Relaxed structures from a DFT study of a free-standing (110) film of 8 cation layers cut from monoclinic (P21/c) HfO2; at +3% biaxial strain, bare

They can include metastable forms, forms that only their symmetry keeps from distorting, and reference structures, such as a clean host or a free molecule. Many lattices were held, and may come from another functional. Learned potentials proposed many of the starting structures, and made any amorphous part.

A bulk crystal (HfO2), relaxed in r2SCAN+rVV10 with the lattice of the film's plane held:
{"group": "P-1", "cell": {"a": 5.157, "b": 5.178, "c": 5.406, "alpha": 90.38, "beta": 99.84, "gamma": 92.73}, "sites": [["Hf", "2i", 0.2714, 0.4581, 0.7056], ["Hf", "2i", 0.2785, 0.0428, 0.2098], ["O", "2i", 0.0623, 0.3202, 0.3544], ["O", "2i", 0.0648, 0.1806, 0.8599], ["O", "2i", 0.4459, 0.7443, 0.9745], ["O", "2i", 0.4551, 0.756, 0.472]]}

A film (16 Hf and 32 O atoms), relaxed in r2SCAN+rVV10:
48
Lattice="5.4064 0 0 -0.847 7.4318 0 0 0 26.6" pbc="T T F"
O 3.248 2.402 6.984
O 0.346 2.33 7.064
O 2.076 6.838 7.108
O 4.687 6.146 7.325
Hf 4.592 4.044 7.37
Hf 4.456 0.657 7.488
O 0.858 4.367 8.434
Hf 1.863 2.508 8.535
Hf 0.965 6.444 8.665
O 3.491 3.947 8.94
O 0.575 0.724 9
O 3.279 0.871 9.149
O 2.157 6.019 10.409
O -0.58 5.962 10.536
O 1.876 2.937 10.595
Hf 4.521 0.329 10.774
Hf 3.573 4.254 10.958
O 4.556 2.417 11.106
O 0.818 0.598 11.953
Hf 0.913 6.185 12.131
Hf 0.853 2.662 12.305
O 3.482 0.038 12.452
O 2.315 4.438 12.633
O -0.353 4.453 12.571
O 2.139 2.195 13.968
O 4.807 2.179 14.03
O 0.971 6.594 14.149
Hf 3.601 3.97 14.296
Hf 3.541 0.447 14.47
O 3.636 6.034 14.647
O -0.102 4.214 15.495
Hf 0.881 2.378 15.643
Hf -0.067 6.303 15.826
O 2.578 3.695 16.005
O 5.033 0.669 16.065
O 2.296 0.612 16.191
O 1.176 5.76 17.452
O 3.879 5.907 17.6
O 0.963 2.683 17.66
Hf 3.488 0.185 17.936
Hf 2.591 4.122 18.065
O 3.595 2.263 18.167
Hf -0.002 5.973 19.112
Hf -0.138 2.585 19.23
O 5.173 0.483 19.275
O 4.109 4.299 19.537
O 1.53 7.224 19.493
O 1.206 4.228 19.616
